Relaxed structures from a DFT study of the reaction Co(C5H5)(CO)* → Co(C5H5)* + CO* (further dissociation; following CoCp(CO)2 → Co(C5H5)(CO)* + CO*; the grafted Co is bonded to three Rh of the surface) on bare Rh(111)

They can include metastable forms and reference structures, such as a clean host or a free molecule. Learned potentials proposed many of the starting structures, and made any amorphous part.

A slab (C7CoH5O2Rh64, net moment 1.9 μB), relaxed in r2SCAN+rVV10 with the first 32 atoms held:
79
Lattice="10.7142 0 0 -5.3571 9.2788 0 0 0 22.5" pbc="T T F"
Rh 0 1.546 6
Rh 2.679 1.546 6
Rh 5.357 1.546 6
Rh 8.036 1.546 6
Rh -1.339 3.866 6
Rh 1.339 3.866 6
Rh 4.018 3.866 6
Rh 6.696 3.866 6
Rh -2.679 6.186 6
Rh 0 6.186 6
Rh 2.679 6.186 6
Rh 5.357 6.186 6
Rh -4.018 8.506 6
Rh -1.339 8.506 6
Rh 1.339 8.506 6
Rh 4.018 8.506 6
Rh 1.339 0.773 8.187
Rh 4.018 0.773 8.187
Rh 6.696 0.773 8.187
Rh 9.375 0.773 8.187
Rh 0 3.093 8.187
Rh 2.679 3.093 8.187
Rh 5.357 3.093 8.187
Rh 8.036 3.093 8.187
Rh -1.339 5.413 8.187
Rh 1.339 5.413 8.187
Rh 4.018 5.413 8.187
Rh 6.696 5.413 8.187
Rh -2.679 7.732 8.187
Rh 0 7.732 8.187
Rh 2.679 7.732 8.187
Rh 5.357 7.732 8.187
Rh 2.68 0.005 10.335
Rh 8.026 0.003 10.343
Rh 10.71 -0.001 10.336
Rh 1.348 2.32 10.341
Rh 6.699 2.324 10.334
Rh 9.367 2.319 10.341
Rh -0.006 4.637 10.343
Rh 5.352 4.633 10.338
Rh 8.029 4.632 10.34
Rh -1.339 6.962 10.34
Rh 1.335 6.96 10.339
Rh 4.016 6.952 10.339
Rh 6.69 6.956 10.333
Rh 5.355 0.016 10.361
Rh 4.024 2.315 10.358
Rh 2.683 4.633 10.351
Rh -0.008 1.541 12.495
Rh 2.651 1.51 12.49
Rh 8.054 1.523 12.517
Rh -1.336 3.866 12.502
Rh 6.685 3.899 12.508
Rh -2.688 6.185 12.491
Rh -0.033 6.199 12.492
Rh 5.378 6.205 12.491
Rh -4.026 8.502 12.495
Rh -1.357 8.485 12.494
Rh 1.344 8.476 12.499
Rh 4.014 8.502 12.499
Rh 1.304 3.851 12.576
Rh 4.021 3.871 12.569
Rh 2.671 6.214 12.574
Rh 5.348 1.533 12.655
C 2.67 4.638 13.913
Co 6.825 2.413 14.512
C 5.104 1.494 14.556
H -1.354 3.768 14.931
O 2.682 4.631 15.099
O 4.367 1.143 15.397
C 8.489 3.332 15.41
H 7.075 5.063 15.549
H 9.111 1.206 15.72
C 7.293 4.028 15.766
C 8.374 1.981 15.858
C 6.445 3.112 16.433
C 7.115 1.846 16.491
H 5.448 3.316 16.793
H 6.708 0.939 16.909

A slab (C7CoH5O2Rh64, net moment 1.4 μB), relaxed in r2SCAN+rVV10 with the first 32 atoms held:
79
Lattice="10.7142 0 0 -5.3571 9.2788 0 0 0 22.5" pbc="T T F"
Rh 0 1.546 6
Rh 2.679 1.546 6
Rh 5.357 1.546 6
Rh 8.036 1.546 6
Rh -1.339 3.866 6
Rh 1.339 3.866 6
Rh 4.018 3.866 6
Rh 6.696 3.866 6
Rh -2.679 6.186 6
Rh 0 6.186 6
Rh 2.679 6.186 6
Rh 5.357 6.186 6
Rh -4.018 8.506 6
Rh -1.339 8.506 6
Rh 1.339 8.506 6
Rh 4.018 8.506 6
Rh 1.339 0.773 8.187
Rh 4.018 0.773 8.187
Rh 6.696 0.773 8.187
Rh 9.375 0.773 8.187
Rh 0 3.093 8.187
Rh 2.679 3.093 8.187
Rh 5.357 3.093 8.187
Rh 8.036 3.093 8.187
Rh -1.339 5.413 8.187
Rh 1.339 5.413 8.187
Rh 4.018 5.413 8.187
Rh 6.696 5.413 8.187
Rh -2.679 7.732 8.187
Rh 0 7.732 8.187
Rh 2.679 7.732 8.187
Rh 5.357 7.732 8.187
Rh 5.36 0.007 10.343
Rh 8.031 0.013 10.332
Rh -1.334 2.321 10.322
Rh 1.347 2.321 10.33
Rh 6.693 2.311 10.349
Rh 0.001 4.641 10.333
Rh 2.68 4.635 10.338
Rh 5.358 4.63 10.336
Rh 8.024 4.635 10.336
Rh -1.342 6.967 10.345
Rh 1.337 6.969 10.348
Rh 4.013 6.961 10.342
Rh 6.694 6.958 10.337
Rh 5.354 9.274 10.341
Rh 4.025 2.312 10.366
Rh -2.662 9.273 10.356
Rh -0.008 1.547 12.484
Rh 8.049 1.561 12.487
Rh -1.348 3.855 12.483
Rh 1.305 3.879 12.486
Rh 6.711 3.888 12.504
Rh -2.698 6.161 12.489
Rh -0.008 6.156 12.482
Rh 2.677 6.18 12.498
Rh 5.344 6.183 12.497
Rh -1.405 8.443 12.531
Rh -4.048 8.508 12.494
Rh 4.012 8.501 12.517
Rh 2.628 1.544 12.566
Rh 4.013 3.894 12.573
Rh 1.357 8.472 12.594
Rh 5.366 1.547 12.708
C 3.91 2.406 13.96
C 0.183 9.195 14.112
Co 7.061 0.817 14.553
O -0.78 8.64 14.639
O 3.801 2.44 15.141
H -1.446 2.536 15.186
C 8.509 1.89 15.604
H 4.149 9.167 15.612
C 8.639 0.49 15.841
H 6.765 3.265 15.887
C 7.195 2.28 15.992
C 7.414 0.022 16.403
C 6.523 1.129 16.5
H 1.827 8.277 16.655
H 5.494 1.097 16.822

A slab (C7CoH5O2Rh64, net moment 1.4 μB), relaxed in r2SCAN+rVV10 with the first 32 atoms held:
79
Lattice="10.7142 0 0 -5.3571 9.2788 0 0 0 22.5" pbc="T T F"
Rh 0 1.546 6
Rh 2.679 1.546 6
Rh 5.357 1.546 6
Rh 8.036 1.546 6
Rh -1.339 3.866 6
Rh 1.339 3.866 6
Rh 4.018 3.866 6
Rh 6.696 3.866 6
Rh -2.679 6.186 6
Rh 0 6.186 6
Rh 2.679 6.186 6
Rh 5.357 6.186 6
Rh -4.018 8.506 6
Rh -1.339 8.506 6
Rh 1.339 8.506 6
Rh 4.018 8.506 6
Rh 1.339 0.773 8.187
Rh 4.018 0.773 8.187
Rh 6.696 0.773 8.187
Rh 9.375 0.773 8.187
Rh 0 3.093 8.187
Rh 2.679 3.093 8.187
Rh 5.357 3.093 8.187
Rh 8.036 3.093 8.187
Rh -1.339 5.413 8.187
Rh 1.339 5.413 8.187
Rh 4.018 5.413 8.187
Rh 6.696 5.413 8.187
Rh -2.679 7.732 8.187
Rh 0 7.732 8.187
Rh 2.679 7.732 8.187
Rh 5.357 7.732 8.187
Rh 2.676 0.008 10.345
Rh 5.355 0.009 10.348
Rh 8.031 0.002 10.342
Rh 10.712 -0.001 10.337
Rh 4.021 2.327 10.343
Rh 6.692 2.333 10.331
Rh 9.371 2.315 10.34
Rh -2.673 4.64 10.322
Rh 0.008 4.64 10.33
Rh 4.019 6.95 10.335
Rh -1.338 6.961 10.332
Rh 1.34 6.954 10.338
Rh 6.685 6.955 10.335
Rh 1.356 2.314 10.358
Rh 2.686 4.632 10.366
Rh 5.353 4.63 10.35
Rh -0.03 1.549 12.493
Rh 2.615 1.485 12.533
Rh 8.029 1.542 12.517
Rh -1.347 3.866 12.483
Rh 6.71 3.884 12.486
Rh -2.688 6.176 12.483
Rh -0.035 6.199 12.486
Rh 5.372 6.209 12.504
Rh -4.037 8.482 12.489
Rh -1.347 8.475 12.482
Rh 1.338 8.499 12.498
Rh 4.005 8.503 12.497
Rh 5.374 1.512 12.59
Rh 1.289 3.864 12.567
Rh 2.674 6.213 12.572
Rh 4.028 3.868 12.71
C 2.575 4.725 13.961
C 4.207 2.229 14.116
O 3.245 1.675 14.644
Co 5.729 3.13 14.552
O 2.462 4.762 15.141
H -2.698 4.752 15.171
H 8.126 2.109 15.649
C 7.223 4.153 15.594
H 5.544 5.614 15.831
C 7.285 2.754 15.859
C 5.924 4.611 15.96
C 6.035 2.355 16.418
C 5.195 3.503 16.483
H 5.756 1.348 16.687
H 4.161 3.524 16.794

A slab (C7CoH5O2Rh64, net moment 1.4 μB), relaxed in r2SCAN+rVV10 with the first 32 atoms held:
79
Lattice="10.7142 0 0 -5.3571 9.2788 0 0 0 22.5" pbc="T T F"
Rh 0 1.546 6
Rh 2.679 1.546 6
Rh 5.357 1.546 6
Rh 8.036 1.546 6
Rh -1.339 3.866 6
Rh 1.339 3.866 6
Rh 4.018 3.866 6
Rh 6.696 3.866 6
Rh -2.679 6.186 6
Rh 0 6.186 6
Rh 2.679 6.186 6
Rh 5.357 6.186 6
Rh -4.018 8.506 6
Rh -1.339 8.506 6
Rh 1.339 8.506 6
Rh 4.018 8.506 6
Rh 1.339 0.773 8.187
Rh 4.018 0.773 8.187
Rh 6.696 0.773 8.187
Rh 9.375 0.773 8.187
Rh 0 3.093 8.187
Rh 2.679 3.093 8.187
Rh 5.357 3.093 8.187
Rh 8.036 3.093 8.187
Rh -1.339 5.413 8.187
Rh 1.339 5.413 8.187
Rh 4.018 5.413 8.187
Rh 6.696 5.413 8.187
Rh -2.679 7.732 8.187
Rh 0 7.732 8.187
Rh 2.679 7.732 8.187
Rh 5.357 7.732 8.187
Rh 2.684 0.009 10.336
Rh 5.35 0.005 10.339
Rh 1.334 2.326 10.319
Rh 4.014 2.313 10.336
Rh 9.367 2.319 10.332
Rh -0.001 4.645 10.333
Rh 2.691 4.641 10.337
Rh 8.03 4.646 10.341
Rh -4.012 6.954 10.339
Rh 4.021 6.951 10.334
Rh -5.351 9.27 10.339
Rh 6.678 2.313 10.357
Rh 5.357 4.633 10.35
Rh -1.339 6.972 10.354
Rh 1.345 6.967 10.351
Rh 2.671 9.273 10.352
Rh 0.007 1.549 12.481
Rh 2.649 1.558 12.48
Rh 8.064 1.556 12.489
Rh -1.333 3.861 12.495
Rh 1.343 3.854 12.485
Rh -2.645 6.199 12.495
Rh 0.007 6.156 12.486
Rh 2.669 6.174 12.481
Rh -4.017 8.496 12.513
Rh 1.408 8.468 12.528
Rh 4.051 8.504 12.49
Rh 5.361 1.532 12.606
Rh 6.734 3.846 12.575
Rh 4.007 3.851 12.592
Rh 5.368 6.21 12.575
Rh -1.358 8.487 12.615
C 5.381 4.662 13.912
C 5.252 0.051 14.083
Co 3.724 0.927 14.537
O 0.858 8.775 14.622
O 5.386 4.652 15.101
H 1.02 1.591 15.204
H 2.939 3.471 15.484
C 2.01 1.435 15.609
C 3.019 2.431 15.763
H -3.317 8.518 16.03
C 2.542 0.194 16.062
C 4.17 1.808 16.329
C 3.87 0.429 16.522
H 5.112 2.296 16.524
H -0.803 8.957 16.885

A slab (C7CoH5O2Rh64, net moment 1.4 μB), relaxed in r2SCAN+rVV10 with the first 32 atoms held:
79
Lattice="10.7142 0 0 -5.3571 9.2788 0 0 0 25" pbc="T T F"
Rh 0 1.546 6
Rh 2.679 1.546 6
Rh 5.357 1.546 6
Rh 8.036 1.546 6
Rh -1.339 3.866 6
Rh 1.339 3.866 6
Rh 4.018 3.866 6
Rh 6.696 3.866 6
Rh -2.679 6.186 6
Rh 0 6.186 6
Rh 2.679 6.186 6
Rh 5.357 6.186 6
Rh -4.018 8.506 6
Rh -1.339 8.506 6
Rh 1.339 8.506 6
Rh 4.018 8.506 6
Rh 1.339 0.773 8.187
Rh 4.018 0.773 8.187
Rh 6.696 0.773 8.187
Rh 9.375 0.773 8.187
Rh 0 3.093 8.187
Rh 2.679 3.093 8.187
Rh 5.357 3.093 8.187
Rh 8.036 3.093 8.187
Rh -1.339 5.413 8.187
Rh 1.339 5.413 8.187
Rh 4.018 5.413 8.187
Rh 6.696 5.413 8.187
Rh -2.679 7.732 8.187
Rh 0 7.732 8.187
Rh 2.679 7.732 8.187
Rh 5.357 7.732 8.187
Rh 2.684 0.009 10.336
Rh 5.35 0.005 10.339
Rh 1.334 2.326 10.319
Rh 4.013 2.314 10.336
Rh 9.367 2.319 10.332
Rh -0.001 4.645 10.333
Rh 2.691 4.641 10.337
Rh 8.03 4.646 10.341
Rh -4.012 6.954 10.339
Rh 4.021 6.951 10.334
Rh -5.351 9.27 10.338
Rh 6.678 2.313 10.357
Rh 5.357 4.633 10.35
Rh -1.339 6.972 10.354
Rh 1.345 6.968 10.351
Rh 2.671 9.273 10.352
Rh 0.007 1.549 12.481
Rh 2.649 1.558 12.48
Rh 8.064 1.557 12.489
Rh -1.333 3.861 12.495
Rh 1.343 3.854 12.485
Rh -2.645 6.199 12.495
Rh 0.007 6.156 12.486
Rh 2.669 6.174 12.481
Rh -4.016 8.496 12.512
Rh 1.408 8.468 12.528
Rh 4.051 8.503 12.49
Rh 5.361 1.532 12.606
Rh 6.734 3.846 12.575
Rh 4.007 3.851 12.592
Rh 5.368 6.21 12.575
Rh -1.358 8.487 12.615
C 5.381 4.663 13.912
C 5.252 0.052 14.084
Co 3.723 0.927 14.537
O 0.858 8.777 14.622
O 5.387 4.651 15.101
H 1.021 1.607 15.202
H 2.952 3.473 15.493
C 2.009 1.444 15.608
C 3.025 2.432 15.767
H -3.332 8.524 16.019
C 2.534 0.197 16.057
C 4.17 1.799 16.334
C 3.862 0.421 16.52
H 5.116 2.28 16.532
H -0.817 8.943 16.882

A slab (C7CoH5O2Rh64, net moment 0.4 μB), relaxed in r2SCAN+rVV10 with the first 32 atoms held:
79
Lattice="10.7142 0 0 -5.3571 9.2788 0 0 0 25" pbc="T T F"
Rh 0 1.546 6
Rh 2.679 1.546 6
Rh 5.357 1.546 6
Rh 8.036 1.546 6
Rh -1.339 3.866 6
Rh 1.339 3.866 6
Rh 4.018 3.866 6
Rh 6.696 3.866 6
Rh -2.679 6.186 6
Rh 0 6.186 6
Rh 2.679 6.186 6
Rh 5.357 6.186 6
Rh -4.018 8.506 6
Rh -1.339 8.506 6
Rh 1.339 8.506 6
Rh 4.018 8.506 6
Rh 1.339 0.773 8.187
Rh 4.018 0.773 8.187
Rh 6.696 0.773 8.187
Rh 9.375 0.773 8.187
Rh 0 3.093 8.187
Rh 2.679 3.093 8.187
Rh 5.357 3.093 8.187
Rh 8.036 3.093 8.187
Rh -1.339 5.413 8.187
Rh 1.339 5.413 8.187
Rh 4.018 5.413 8.187
Rh 6.696 5.413 8.187
Rh -2.679 7.732 8.187
Rh 0 7.732 8.187
Rh 2.679 7.732 8.187
Rh 5.357 7.732 8.187
Rh 0.001 0.008 10.34
Rh 2.678 0 10.342
Rh 5.356 0.012 10.341
Rh -1.336 2.313 10.34
Rh 1.338 2.313 10.338
Rh 4.028 2.313 10.341
Rh 6.685 2.313 10.341
Rh -2.683 4.647 10.339
Rh 0.001 4.64 10.341
Rh 2.684 4.646 10.337
Rh -4.011 6.956 10.34
Rh -1.346 6.961 10.338
Rh 1.347 6.96 10.337
Rh 4.012 6.956 10.338
Rh 8.036 -0.001 10.351
Rh 5.357 4.64 10.352
Rh 5.335 1.534 12.486
Rh 0.019 1.567 12.493
Rh 2.672 1.602 12.519
Rh -1.345 3.863 12.501
Rh 1.338 3.866 12.499
Rh -2.652 6.193 12.494
Rh -0.002 6.184 12.5
Rh 2.652 6.17 12.484
Rh -4.063 8.48 12.52
Rh -1.294 8.472 12.519
Rh 8.04 1.577 12.576
Rh 3.994 3.856 12.579
Rh 6.726 3.854 12.576
Rh 5.36 6.209 12.575
Rh 1.319 8.49 12.579
Rh 4.039 8.496 12.574
C 8.033 0 13.917
C 5.358 4.638 13.917
Co 2.686 0.005 14.303
O 8.039 0.01 15.103
O 5.371 4.634 15.103
H 0.391 0.055 15.94
H -3.441 7.122 15.94
C 1.47 0.033 15.98
C 3.681 0.69 15.987
C 2.337 1.165 15.984
H 4.569 1.304 15.951
H 2.033 2.2 15.954
H -0.851 7.892 15.962
C -3.077 8.139 15.981
C -1.711 8.545 15.989

A slab (C7CoH5O2Rh64), relaxed in r2SCAN+rVV10 with the first 32 atoms held:
79
Lattice="10.7142 0 0 -5.3571 9.2788 0 0 0 25" pbc="T T F"
Rh 0 1.546 6
Rh 2.679 1.546 6
Rh 5.357 1.546 6
Rh 8.036 1.546 6
Rh -1.339 3.866 6
Rh 1.339 3.866 6
Rh 4.018 3.866 6
Rh 6.696 3.866 6
Rh -2.679 6.186 6
Rh 0 6.186 6
Rh 2.679 6.186 6
Rh 5.357 6.186 6
Rh -4.018 8.506 6
Rh -1.339 8.506 6
Rh 1.339 8.506 6
Rh 4.018 8.506 6
Rh 1.339 0.773 8.187
Rh 4.018 0.773 8.187
Rh 6.696 0.773 8.187
Rh 9.375 0.773 8.187
Rh 0 3.093 8.187
Rh 2.679 3.093 8.187
Rh 5.357 3.093 8.187
Rh 8.036 3.093 8.187
Rh -1.339 5.413 8.187
Rh 1.339 5.413 8.187
Rh 4.018 5.413 8.187
Rh 6.696 5.413 8.187
Rh -2.679 7.732 8.187
Rh 0 7.732 8.187
Rh 2.679 7.732 8.187
Rh 5.357 7.732 8.187
Rh 0.006 0 10.343
Rh 2.677 0.004 10.339
Rh 5.357 0.004 10.348
Rh 8.031 0.004 10.34
Rh -1.338 2.322 10.342
Rh 1.343 2.319 10.339
Rh 4.018 2.32 10.336
Rh 6.693 2.317 10.338
Rh -2.679 4.64 10.342
Rh -0.001 4.634 10.339
Rh 2.684 4.636 10.339
Rh -4.016 6.959 10.341
Rh -1.336 6.959 10.338
Rh 1.336 6.959 10.336
Rh 4.015 6.954 10.341
Rh 5.353 4.635 10.352
Rh -0.039 1.523 12.528
Rh 2.694 1.534 12.496
Rh 8.062 1.564 12.496
Rh -1.35 3.868 12.504
Rh 1.337 3.92 12.515
Rh -2.654 6.203 12.494
Rh -0.003 6.153 12.493
Rh 2.654 6.207 12.495
Rh -4.023 8.492 12.505
Rh 4.02 8.503 12.504
Rh 5.359 1.544 12.563
Rh 3.996 3.853 12.577
Rh 6.718 3.853 12.577
Rh 5.357 6.214 12.576
Rh -1.367 8.487 12.571
Rh 1.364 8.488 12.579
C 5.354 4.646 13.912
C 0.003 9.269 13.914
Co 1.372 2.34 14.31
O 5.328 0.005 15.101
O 5.324 4.624 15.099
H 3.748 2.146 15.829
H 2.008 0.102 15.897
C 2.675 2.233 15.922
H 2.346 4.442 15.922
C 1.751 1.149 15.962
C 0.434 1.691 16.038
C 0.547 3.112 16.044
C 1.93 3.446 15.973
H -0.274 3.813 16.05
H -0.486 1.127 16.05

A slab (C7CoH5O2Rh64, net moment 0.2 μB), relaxed in r2SCAN+rVV10 with the first 32 atoms held:
79
Lattice="10.7142 0 0 -5.3571 9.2788 0 0 0 25" pbc="T T F"
Rh 0 1.546 6
Rh 2.679 1.546 6
Rh 5.357 1.546 6
Rh 8.036 1.546 6
Rh -1.339 3.866 6
Rh 1.339 3.866 6
Rh 4.018 3.866 6
Rh 6.696 3.866 6
Rh -2.679 6.186 6
Rh 0 6.186 6
Rh 2.679 6.186 6
Rh 5.357 6.186 6
Rh -4.018 8.506 6
Rh -1.339 8.506 6
Rh 1.339 8.506 6
Rh 4.018 8.506 6
Rh 1.339 0.773 8.187
Rh 4.018 0.773 8.187
Rh 6.696 0.773 8.187
Rh 9.375 0.773 8.187
Rh 0 3.093 8.187
Rh 2.679 3.093 8.187
Rh 5.357 3.093 8.187
Rh 8.036 3.093 8.187
Rh -1.339 5.413 8.187
Rh 1.339 5.413 8.187
Rh 4.018 5.413 8.187
Rh 6.696 5.413 8.187
Rh -2.679 7.732 8.187
Rh 0 7.732 8.187
Rh 2.679 7.732 8.187
Rh 5.357 7.732 8.187
Rh 0.003 0.003 10.34
Rh 2.683 0.001 10.343
Rh 8.032 0.002 10.349
Rh -1.332 2.321 10.33
Rh 1.34 2.317 10.339
Rh 4.023 2.318 10.333
Rh 0.002 4.638 10.341
Rh 2.682 4.641 10.337
Rh 8.031 4.645 10.338
Rh -4.01 6.955 10.339
Rh -1.347 6.961 10.338
Rh 1.34 6.954 10.328
Rh 4.015 6.956 10.336
Rh 5.355 0.009 10.352
Rh 6.687 2.315 10.351
Rh 5.359 4.635 10.351
Rh -0.011 1.549 12.496
Rh 2.672 1.605 12.512
Rh -1.345 3.858 12.495
Rh 1.336 3.867 12.501
Rh -2.651 6.189 12.492
Rh 0 6.187 12.495
Rh 2.652 6.205 12.487
Rh -4.062 8.486 12.521
Rh -1.317 8.46 12.522
Rh 4.044 8.491 12.501
Rh 5.344 1.522 12.58
Rh 8.058 1.555 12.58
Rh 3.995 3.855 12.568
Rh 6.726 3.877 12.577
Rh 5.351 6.211 12.577
Rh 1.345 8.482 12.581
C 6.73 0.775 13.943
C 5.356 4.645 13.915
Co 2.681 0.016 14.305
O 6.717 0.771 15.128
O 5.361 4.627 15.101
H 4.302 1.638 15.946
H 1.641 2.064 15.941
H -3.044 7.039 15.95
H -4.942 8.938 15.946
C 3.535 0.878 15.988
C 2.128 1.101 15.982
C -2.869 8.103 15.988
H -0.633 8.268 15.967
C -1.598 8.75 15.995
C -3.878 9.11 15.983

A slab (C7CoH5O2Rh64, net moment 0.1 μB), relaxed in r2SCAN+rVV10 with the first 32 atoms held:
79
Lattice="10.7142 0 0 -5.3571 9.2788 0 0 0 25" pbc="T T F"
Rh 0 1.546 6
Rh 2.679 1.546 6
Rh 5.357 1.546 6
Rh 8.036 1.546 6
Rh -1.339 3.866 6
Rh 1.339 3.866 6
Rh 4.018 3.866 6
Rh 6.696 3.866 6
Rh -2.679 6.186 6
Rh 0 6.186 6
Rh 2.679 6.186 6
Rh 5.357 6.186 6
Rh -4.018 8.506 6
Rh -1.339 8.506 6
Rh 1.339 8.506 6
Rh 4.018 8.506 6
Rh 1.339 0.773 8.187
Rh 4.018 0.773 8.187
Rh 6.696 0.773 8.187
Rh 9.375 0.773 8.187
Rh 0 3.093 8.187
Rh 2.679 3.093 8.187
Rh 5.357 3.093 8.187
Rh 8.036 3.093 8.187
Rh -1.339 5.413 8.187
Rh 1.339 5.413 8.187
Rh 4.018 5.413 8.187
Rh 6.696 5.413 8.187
Rh -2.679 7.732 8.187
Rh 0 7.732 8.187
Rh 2.679 7.732 8.187
Rh 5.357 7.732 8.187
Rh -1.344 2.326 10.338
Rh 1.345 2.326 10.334
Rh 4.022 2.32 10.342
Rh 6.69 2.324 10.332
Rh -0.006 4.64 10.34
Rh 2.68 4.634 10.341
Rh -4.013 6.956 10.35
Rh -1.338 6.965 10.35
Rh 1.334 6.963 10.343
Rh 4.016 6.957 10.332
Rh -5.353 9.273 10.335
Rh -2.674 9.271 10.338
Rh -0.006 9.273 10.342
Rh 2.674 9.277 10.337
Rh 5.364 4.636 10.356
Rh 8.031 4.644 10.352
Rh -0.001 1.547 12.494
Rh 2.628 1.518 12.509
Rh 5.414 1.518 12.508
Rh 8.039 1.553 12.494
Rh -1.311 3.817 12.497
Rh 1.334 3.876 12.499
Rh 3.994 3.894 12.529
Rh 2.685 6.178 12.497
Rh -4.05 8.547 12.496
Rh 1.374 8.516 12.496
Rh 4.022 8.502 12.492
Rh 6.706 3.857 12.587
Rh -2.678 6.183 12.645
Rh 0.022 6.175 12.575
Rh 5.346 6.192 12.582
Rh -1.338 8.529 12.577
C 6.691 5.433 13.997
C -1.308 6.972 13.962
Co 4.017 2.254 14.301
O -1.206 7.062 15.139
O 6.592 5.37 15.174
H 5.246 0.299 15.928
H 2.569 0.43 15.896
H 1.857 3.033 15.927
C 4.662 1.206 15.974
C 3.239 1.274 15.955
C 5.167 2.537 16.003
C 2.866 2.65 15.976
H 6.205 2.83 15.976
C 4.057 3.432 16.005
H 4.119 4.509 15.992
